Relaxed point defects in Y2Mo3O12 (C2/c)

Each is one defect in a periodic cell, named by the atoms that it adds and removes. Nearby atoms may have rearranged, and its site needn't be the most stable one. Unless it was free, the lattice is the bulk crystal's, which may come from another functional.

Tc in place of one Mo atom (Mo17O72TcY12, charge -1, atomic moments summing to 1.9 μB), loosely relaxed in r2SCAN:
102
Lattice="0 -11.2982 0 -3.7553 0 10.7219 -11.2463 -5.6491 -0.0392" pbc="T T T"
O -8.69 -10.793 0.449
O -1.181 -10.763 0.443
O -4.92 -5.132 0.442
Mo -10.357 -10.043 0.61
Mo -2.857 -10.033 0.608
O -8.087 -8.139 0.552
O -0.608 -8.1 0.58
Mo -6.593 -4.394 0.641
O -4.328 -2.45 0.555
Y -10.331 -15.553 0.938
O -4.465 -10.867 0.877
Y -6.596 -9.931 0.943
O -8.195 -5.229 0.918
O -0.723 -5.224 0.918
Y -2.823 -4.249 0.964
O -5.137 -8.005 1.13
O -8.852 -13.65 1.174
O -1.361 -2.337 1.153
O -10.257 -9.216 2.169
O -2.755 -9.198 2.154
O -6.472 -3.526 2.176
O -10.809 -6.107 2.325
O -3.308 -6.109 2.314
O -7.049 -11.743 2.361
Mo -4.709 -7.094 2.633
Mo -8.435 -12.758 2.675
Mo -0.941 -1.472 2.685
O -6.097 -6.076 2.939
O -9.832 -11.767 3.006
O -2.322 -11.753 2.982
O -10.377 -14.833 3.147
O -6.658 -9.209 3.146
O -2.858 -3.569 3.159
O -4.297 -7.99 4.131
O -8 -13.653 4.183
O -11.749 -8.013 4.162
O -12.421 -10.911 4.373
O -4.912 -10.862 4.426
Y -10.319 -9.943 4.392
Y -2.764 -9.877 4.386
O -8.673 -5.21 4.426
Y -6.538 -4.263 4.374
O -12.547 -13.802 4.73
Mo -6.533 -10.048 4.697
Mo -10.28 -4.373 4.697
Mo -2.761 -4.42 4.724
O -8.803 -8.111 4.77
O -11.92 -5.175 4.831
O -5.02 -2.471 4.779
O -8.213 -10.782 4.888
O -4.454 -5.143 4.855
O -6.812 -6.167 5.784
O -3.04 -0.533 5.762
O -9.985 -14.486 5.931
O -10.569 -11.789 5.946
O -6.246 -8.837 5.899
O -2.447 -3.21 5.931
Tc -12.275 -12.563 5.957
Mo -4.724 -12.528 5.955
Mo -8.487 -6.906 5.976
O -6.345 -11.717 6.235
Y -8.489 -12.687 6.323
Y -12.215 -7.037 6.3
Y -4.693 -7.044 6.304
O -10.086 -6.077 6.272
O -2.628 -6.048 6.289
O -3.348 -8.969 6.443
O -10.74 -8.966 6.534
O -6.985 -3.295 6.522
O -8.343 -7.743 7.525
O -4.594 -2.02 7.532
O -12.447 -13.544 7.578
O -12.621 -5.13 7.612
O -5.193 -5.202 7.699
O -8.857 -10.863 7.753
Mo -13.917 -15.319 7.959
Mo -10.307 -9.917 8.003
Mo -6.571 -4.19 8.033
O -11.698 -10.915 8.338
O -7.966 -5.19 8.347
O -4.011 -10.736 8.4
O -8.498 -13.423 8.52
O -12.307 -7.704 8.513
O -4.7 -7.749 8.526
O -9.921 -8.973 9.492
O -6.112 -3.287 9.526
O -13.57 -14.621 9.626
Y -12.187 -12.744 9.675
Y -8.42 -7.039 9.716
Y -4.63 -1.333 9.721
O -14.288 -11.713 9.78
O -6.773 -11.722 9.781
O -10.536 -6.087 9.798
O -10.641 -14.507 10.137
Mo -8.384 -12.555 10.055
O -14.404 -8.839 10.117
O -6.909 -8.826 10.115
Mo -12.144 -6.914 10.08
Mo -4.64 -6.903 10.077
O -10.063 -11.837 10.235
O -6.317 -6.158 10.219
O -13.809 -6.194 10.307

Tc in place of one Mo atom (Mo17O72TcY12, charge +1), loosely relaxed in r2SCAN:
102
Lattice="0 -11.2982 0 -3.7553 0 10.7219 -11.2463 -5.6491 -0.0392" pbc="T T T"
O -8.686 -10.785 0.44
O -4.933 -5.14 0.443
O -1.186 -10.784 0.461
O -8.094 -8.109 0.538
Mo -10.361 -10.033 0.596
Mo -2.857 -10.038 0.639
O -0.588 -8.111 0.564
Mo -6.607 -4.39 0.61
O -4.345 -2.465 0.561
Y -10.334 -15.56 0.937
O -4.46 -10.872 0.914
O -8.211 -5.221 0.884
O -0.711 -5.221 0.911
Y -2.84 -4.265 0.944
Y -6.583 -9.906 0.957
O -8.879 -13.639 1.153
O -5.115 -7.998 1.166
O -1.368 -2.347 1.159
O -10.248 -9.179 2.141
O -2.741 -9.191 2.19
O -6.494 -3.559 2.163
O -7.069 -11.746 2.349
O -10.803 -6.087 2.334
O -3.286 -6.09 2.363
Mo -8.451 -12.755 2.673
Mo -4.664 -7.113 2.674
Mo -0.939 -1.458 2.67
O -2.328 -11.755 2.995
O -9.836 -11.745 3.003
O -6.043 -6.108 3.008
O -10.387 -14.832 3.151
O -6.641 -9.207 3.174
O -2.866 -3.517 3.158
O -7.999 -13.653 4.174
O -11.756 -7.99 4.151
O -4.235 -8.004 4.195
Y -10.271 -9.859 4.325
O -12.411 -10.882 4.449
O -4.929 -10.895 4.428
Y -2.836 -9.951 4.37
O -8.654 -5.219 4.418
Y -6.533 -4.268 4.366
O -12.514 -13.666 4.749
Mo -6.534 -10.06 4.711
Mo -10.261 -4.389 4.691
Mo -2.774 -4.356 4.694
O -8.774 -8.107 4.754
O -5.014 -2.486 4.775
O -11.961 -16.372 4.877
O -8.213 -10.793 4.896
O -4.401 -5.149 4.917
O -10.611 -11.831 5.783
O -6.809 -6.174 5.804
O -3.069 -0.523 5.819
O -9.97 -14.476 5.901
O -6.227 -8.863 5.931
O -2.479 -3.187 5.935
Mo -4.734 -12.579 5.992
Tc -12.235 -12.514 5.953
Mo -8.49 -6.905 5.973
O -10.102 -6.076 6.23
Y -8.423 -12.72 6.327
O -6.343 -11.748 6.264
Y -4.763 -7.083 6.334
Y -12.214 -7.031 6.302
O -2.541 -6.079 6.319
O -10.759 -8.963 6.494
O -3.209 -8.943 6.524
O -6.985 -3.312 6.517
O -12.075 -13.366 7.433
O -8.382 -7.75 7.515
O -4.616 -2.12 7.537
O -8.977 -10.867 7.657
O -12.683 -5.203 7.686
O -5.165 -5.224 7.706
Mo -2.83 -9.856 8.04
Mo -10.337 -9.84 8.016
Mo -6.55 -4.21 8.025
O -11.719 -10.869 8.316
O -4.225 -10.853 8.348
O -7.94 -5.211 8.338
O -8.51 -13.399 8.523
O -12.247 -7.758 8.499
O -4.754 -7.774 8.525
O -13.609 -14.582 9.481
O -9.879 -8.962 9.525
O -6.128 -3.313 9.533
Y -8.417 -7.043 9.732
Y -4.669 -1.388 9.742
Y -12.161 -12.668 9.775
O -14.285 -11.727 9.758
O -6.796 -11.726 9.795
O -10.538 -6.077 9.773
Mo -12.143 -6.908 10.045
O -10.662 -14.477 10.123
Mo -8.396 -12.557 10.073
O -14.404 -8.838 10.098
O -6.907 -8.84 10.145
Mo -4.642 -6.916 10.068
O -10.069 -11.802 10.241
O -13.817 -6.155 10.209
O -6.313 -6.17 10.244

Tc in place of one Mo atom (Mo17O72TcY12, atomic moments summing to 0.9 μB), loosely relaxed in r2SCAN:
102
Lattice="0 -11.2982 0 -3.7553 0 10.7219 -11.2463 -5.6491 -0.0392" pbc="T T T"
O -8.692 -10.794 0.432
O -4.933 -5.14 0.447
O -1.181 -10.788 0.454
O -8.095 -8.117 0.541
Mo -2.857 -10.051 0.626
Mo -10.357 -10.045 0.607
O -0.588 -8.115 0.561
Mo -6.607 -4.391 0.609
O -4.343 -2.472 0.564
Y -10.33 -15.56 0.926
O -4.465 -10.877 0.901
Y -6.592 -9.92 0.94
O -8.211 -5.225 0.887
O -0.712 -5.235 0.915
Y -2.835 -4.276 0.964
O -8.872 -13.648 1.129
O -5.123 -8.007 1.155
O -1.372 -2.364 1.168
O -10.248 -9.202 2.156
O -2.743 -9.214 2.18
O -6.498 -3.548 2.158
O -7.061 -11.746 2.339
O -10.806 -6.108 2.323
O -3.303 -6.116 2.351
Mo -8.442 -12.766 2.644
Mo -12.183 -7.127 2.641
Mo -4.691 -7.12 2.666
O -9.828 -11.762 2.984
O -2.329 -11.777 2.996
O -6.067 -6.103 2.993
O -10.382 -14.857 3.133
O -6.635 -9.201 3.154
O -2.845 -3.597 3.19
O -8.007 -13.653 4.159
O -11.752 -8.008 4.159
O -4.253 -8.008 4.178
O -12.395 -10.905 4.435
O -4.925 -10.894 4.42
Y -2.821 -9.95 4.372
Y -10.278 -9.908 4.365
O -8.661 -5.235 4.41
Y -6.558 -4.258 4.365
O -12.518 -13.768 4.705
Mo -6.524 -10.049 4.698
Mo -10.268 -4.402 4.682
O -8.769 -8.116 4.756
Mo -2.79 -4.41 4.76
O -5.024 -2.475 4.777
O -11.954 -16.422 4.861
O -8.196 -10.785 4.885
O -4.468 -5.119 4.911
Tc -12.239 -12.501 5.803
O -6.816 -6.175 5.806
O -3.072 -0.529 5.819
O -9.971 -14.493 5.886
O -10.548 -11.773 5.854
O -6.218 -8.853 5.916
Mo -4.745 -12.569 5.996
Mo -8.487 -6.914 5.974
O -2.478 -3.196 5.954
O -10.095 -6.079 6.237
Y -8.483 -12.691 6.326
O -6.347 -11.737 6.263
Y -4.719 -7.055 6.329
Y -12.212 -7.039 6.298
O -2.608 -6.063 6.254
O -3.246 -8.961 6.499
O -10.739 -8.941 6.5
O -7.002 -3.308 6.515
O -12.133 -13.269 7.427
O -8.376 -7.757 7.522
O -4.628 -2.115 7.542
O -8.904 -10.848 7.728
O -12.674 -5.189 7.667
O -5.188 -5.212 7.711
Mo -10.289 -9.825 8.016
Mo -2.817 -9.835 8.021
Mo -6.569 -4.196 8.028
O -7.954 -5.204 8.345
O -4.195 -10.851 8.352
O -11.68 -10.789 8.39
O -8.502 -13.415 8.523
O -4.752 -7.771 8.522
O -12.256 -7.742 8.5
O -13.614 -14.596 9.49
O -9.864 -8.933 9.532
O -6.131 -3.311 9.542
Y -12.164 -12.686 9.647
Y -8.415 -7.042 9.733
Y -4.664 -1.395 9.745
O -14.293 -11.726 9.75
O -6.786 -11.737 9.801
O -10.537 -6.077 9.778
O -10.658 -14.494 10.111
Mo -8.395 -12.568 10.069
O -14.404 -8.841 10.113
O -6.904 -8.844 10.138
Mo -12.141 -6.91 10.052
Mo -4.642 -6.916 10.067
O -10.067 -11.833 10.246
O -13.815 -6.166 10.222
O -6.315 -6.173 10.245

Tc in place of one Mo atom (Mo17O72TcY12, charge +1), loosely relaxed in HSE06:
102
Lattice="0 -11.2982 0 -3.7553 0 10.7219 -11.2463 -5.6491 -0.0392" pbc="T T T"
O -8.684 -10.756 0.425
O -4.947 -5.139 0.435
O -1.17 -10.796 0.464
O -4.322 -2.46 0.55
Mo -10.365 -10.061 0.592
Mo -2.852 -10.074 0.597
O -8.097 -8.096 0.551
O -0.601 -8.101 0.552
Mo -6.619 -4.411 0.598
Y -10.336 -15.521 0.892
O -4.461 -10.887 0.871
Y -6.584 -9.919 0.944
O -8.24 -5.216 0.867
O -0.737 -5.22 0.885
Y -2.88 -4.328 0.951
O -8.879 -13.645 1.152
O -5.128 -8.013 1.175
O -1.36 -2.368 1.24
O -6.501 -3.61 2.145
O -10.281 -9.263 2.152
O -2.732 -9.335 2.181
O -7.059 -11.774 2.314
O -10.862 -6.223 2.305
O -3.338 -6.129 2.34
Mo -8.419 -12.776 2.651
Mo -4.705 -7.128 2.673
Tc -0.941 -1.532 2.682
O -2.266 -11.87 3.015
O -9.788 -11.782 2.987
O -6.067 -6.129 3.012
O -10.393 -14.987 3.141
O -6.618 -9.257 3.178
O -2.834 -3.609 3.173
O -7.993 -13.664 4.147
O -11.762 -8.013 4.086
O -4.243 -7.997 4.172
O -12.382 -10.869 4.441
Y -10.24 -9.977 4.373
Y -2.786 -9.872 4.43
O -8.662 -5.239 4.45
Y -6.538 -4.269 4.378
O -4.881 -10.866 4.455
Mo -6.502 -10.06 4.723
Mo -10.27 -4.425 4.725
Mo -2.756 -4.412 4.732
O -12.52 -13.75 4.77
O -8.801 -8.108 4.775
O -5.024 -2.447 4.774
O -8.173 -10.788 4.886
O -11.951 -5.15 4.857
O -4.438 -5.105 4.893
O -10.548 -11.836 5.783
O -6.82 -6.182 5.79
O -3.041 -0.518 5.779
O -9.973 -14.491 5.877
Mo -12.232 -12.53 5.941
Mo -4.723 -12.53 5.942
O -6.218 -8.847 5.898
Mo -8.493 -6.892 5.947
O -2.445 -3.182 5.884
O -6.331 -11.722 6.223
O -10.112 -6.071 6.215
O -2.6 -6.063 6.229
Y -8.455 -12.683 6.311
Y -4.724 -7.011 6.321
Y -12.226 -7.002 6.359
O -10.782 -8.935 6.501
O -3.264 -8.923 6.54
O -7.003 -3.289 6.537
O -12.137 -13.326 7.493
O -8.393 -7.684 7.499
O -4.598 -2.027 7.497
O -8.954 -10.81 7.662
O -5.205 -5.168 7.692
O -12.702 -5.147 7.668
Mo -14.061 -15.44 8.002
Mo -10.315 -9.81 8.003
Mo -6.559 -4.161 8.041
O -11.669 -10.818 8.352
O -4.172 -10.798 8.376
O -7.919 -5.162 8.384
O -8.483 -13.332 8.547
O -12.277 -7.676 8.549
O -4.743 -7.678 8.551
O -13.613 -14.572 9.504
O -9.875 -8.939 9.509
O -6.094 -3.287 9.545
Y -12.153 -12.659 9.724
Y -8.421 -7.033 9.735
Y -4.65 -1.353 9.687
O -14.279 -11.711 9.813
O -6.764 -11.722 9.834
O -10.545 -6.074 9.824
O -10.659 -14.497 10.146
Mo -8.384 -12.541 10.101
Mo -12.154 -6.881 10.104
Mo -4.646 -6.882 10.102
O -14.433 -8.828 10.164
O -6.905 -8.843 10.165
O -10.059 -11.832 10.257
O -13.836 -6.167 10.268
O -6.328 -6.186 10.266

Tc in place of one Mo atom (Mo17O72TcY12, atomic moments summing to 0.9 μB), relaxed in HSE06:
102
Lattice="0 -11.2982 0 -3.7553 0 10.7219 -11.2463 -5.6491 -0.0392" pbc="T T T"
O -8.677 -10.767 0.422
O -1.172 -10.764 0.441
O -4.927 -5.123 0.432
O -8.086 -8.103 0.53
O -4.335 -2.452 0.542
Mo -10.357 -10.061 0.583
Mo -2.852 -10.066 0.598
O -0.586 -8.102 0.557
Mo -6.603 -4.413 0.595
Y -10.334 -15.583 0.939
O -4.47 -10.877 0.864
Y -6.584 -9.92 0.945
O -8.217 -5.228 0.859
O -0.724 -5.228 0.883
Y -2.835 -4.273 0.96
O -8.879 -13.652 1.162
O -5.126 -8.003 1.172
O -1.405 -2.321 1.174
O -10.263 -9.266 2.135
O -6.494 -3.614 2.146
O -2.742 -9.292 2.162
O -7.065 -11.771 2.315
O -10.78 -6.213 2.264
O -3.326 -6.121 2.33
Tc -12.179 -7.144 2.641
Mo -8.429 -12.77 2.655
Mo -4.688 -7.123 2.67
O -9.794 -11.771 2.994
O -6.053 -6.126 3.01
O -2.329 -11.861 3.059
O -10.377 -14.941 3.162
O -6.618 -9.258 3.177
O -2.847 -3.619 3.188
O -11.706 -7.968 4.149
O -7.988 -13.653 4.15
O -4.234 -8.003 4.163
O -12.388 -10.875 4.444
Y -10.277 -9.921 4.364
Y -2.779 -9.933 4.385
Y -6.53 -4.27 4.378
O -4.898 -10.876 4.462
O -8.647 -5.229 4.456
Mo -6.51 -10.06 4.726
Mo -10.261 -4.416 4.726
Mo -2.758 -4.412 4.741
O -12.529 -13.748 4.766
O -8.778 -8.102 4.783
O -5.029 -2.453 4.794
O -11.941 -16.411 4.886
O -8.185 -10.771 4.887
O -4.438 -5.116 4.898
O -10.553 -11.831 5.782
O -6.804 -6.18 5.791
O -3.059 -0.525 5.812
O -9.963 -14.489 5.888
Mo -12.231 -12.535 5.939
O -6.214 -8.847 5.901
O -2.458 -3.192 5.907
Mo -4.734 -12.537 5.968
Mo -8.481 -6.886 5.953
O -6.345 -11.72 6.231
O -10.095 -6.068 6.219
O -2.6 -6.069 6.239
Y -8.462 -12.675 6.308
Y -12.213 -7.018 6.292
Y -4.712 -7.028 6.319
O -10.76 -8.945 6.515
O -3.26 -8.944 6.54
O -7.009 -3.294 6.532
O -12.134 -13.333 7.492
O -8.375 -7.681 7.506
O -4.625 -2.036 7.519
O -8.948 -10.818 7.671
O -12.697 -5.167 7.663
O -5.199 -5.174 7.687
Mo -14.058 -15.463 8.003
Mo -10.31 -9.82 8.014
Mo -6.557 -4.17 8.031
O -11.668 -10.824 8.358
O -4.173 -10.815 8.384
O -7.919 -5.169 8.375
O -8.492 -13.33 8.541
O -12.242 -7.685 8.526
O -4.739 -7.686 8.552
O -13.61 -14.591 9.506
O -9.861 -8.945 9.513
O -6.107 -3.296 9.53
Y -12.159 -12.677 9.726
Y -8.406 -7.027 9.738
O -14.272 -11.72 9.806
O -6.773 -11.717 9.829
O -10.523 -6.074 9.816
Y -4.657 -1.369 9.753
O -10.656 -14.498 10.143
Mo -8.389 -12.534 10.094
O -14.412 -8.842 10.138
Mo -12.136 -6.889 10.078
Mo -4.639 -6.889 10.106
O -6.904 -8.841 10.158
O -13.81 -6.176 10.234
O -10.067 -11.832 10.256
O -6.315 -6.181 10.267

Tc in place of one Mo atom (Mo17O72TcY12, charge -1, atomic moments summing to 1.9 μB), loosely relaxed in HSE06:
102
Lattice="0 -11.2982 0 -3.7553 0 10.7219 -11.2463 -5.6491 -0.0392" pbc="T T T"
O -8.683 -10.776 0.426
O -1.184 -10.736 0.398
O -4.926 -5.111 0.424
O -8.083 -8.108 0.515
O -4.366 -2.445 0.536
Mo -10.356 -10.057 0.574
Mo -2.861 -10.061 0.606
O -0.585 -8.097 0.56
Mo -6.605 -4.414 0.589
O -4.489 -10.871 0.856
Y -6.592 -9.921 0.949
O -8.21 -5.238 0.851
O -0.72 -5.233 0.876
Y -10.351 -15.626 0.978
Y -2.815 -4.223 0.967
O -1.436 -2.356 1.115
O -8.887 -13.65 1.164
O -5.137 -7.992 1.169
O -10.259 -9.248 2.116
O -2.763 -9.229 2.137
O -6.501 -3.619 2.145
O -7.075 -11.775 2.313
O -10.8 -6.084 2.308
O -3.326 -6.107 2.325
Mo -8.444 -12.766 2.657
Mo -4.679 -7.118 2.667
Tc -0.94 -1.498 2.683
O -9.798 -11.757 2.999
O -2.328 -11.733 3.015
O -6.048 -6.127 3.011
O -10.361 -14.878 3.185
O -6.618 -9.267 3.178
O -2.858 -3.599 3.208
O -7.984 -13.641 4.153
O -11.686 -8.004 4.21
O -4.234 -8.001 4.16
Y -2.771 -9.976 4.345
Y -10.305 -9.871 4.356
Y -6.53 -4.271 4.374
O -12.4 -10.881 4.451
O -4.911 -10.888 4.472
O -8.634 -5.222 4.466
Mo -6.515 -10.063 4.733
Mo -10.262 -4.412 4.716
O -12.536 -13.744 4.761
O -8.757 -8.094 4.788
Mo -2.765 -4.408 4.751
O -5.036 -2.46 4.809
O -11.939 -16.385 4.923
O -8.194 -10.76 4.896
O -4.439 -5.125 4.895
O -10.559 -11.829 5.779
O -6.79 -6.177 5.796
O -3.074 -0.545 5.829
O -9.958 -14.5 5.893
Mo -12.233 -12.54 5.938
O -6.209 -8.849 5.905
O -2.486 -3.213 5.946
Mo -4.744 -12.547 5.99
Mo -8.47 -6.883 5.961
O -6.36 -11.722 6.238
Y -12.204 -7.045 6.245
O -10.086 -6.076 6.217
O -2.604 -6.076 6.247
Y -8.474 -12.676 6.305
Y -4.704 -7.042 6.319
O -10.741 -8.958 6.531
O -3.259 -8.961 6.545
O -7.021 -3.301 6.522
O -12.129 -13.337 7.493
O -8.368 -7.686 7.512
O -4.656 -2.054 7.536
O -8.95 -10.834 7.689
O -12.696 -5.193 7.667
O -5.195 -5.175 7.682
Mo -14.061 -15.491 8.003
Mo -10.311 -9.831 8.028
Mo -6.564 -4.181 8.017
O -11.68 -10.826 8.362
O -4.178 -10.842 8.379
O -7.924 -5.185 8.356
O -8.51 -13.336 8.533
O -12.22 -7.703 8.511
O -4.752 -7.688 8.552
O -13.618 -14.61 9.5
O -9.856 -8.951 9.523
O -6.135 -3.309 9.515
Y -12.174 -12.69 9.726
Y -8.402 -7.027 9.74
O -14.275 -11.725 9.796
O -6.792 -11.727 9.829
O -10.516 -6.074 9.808
Y -4.673 -1.396 9.802
O -10.667 -14.498 10.139
Mo -8.408 -12.532 10.085
O -14.392 -8.861 10.101
Mo -12.132 -6.898 10.057
Mo -4.644 -6.892 10.107
O -6.92 -8.852 10.151
O -13.803 -6.195 10.22
O -10.088 -11.827 10.25
O -6.318 -6.179 10.269
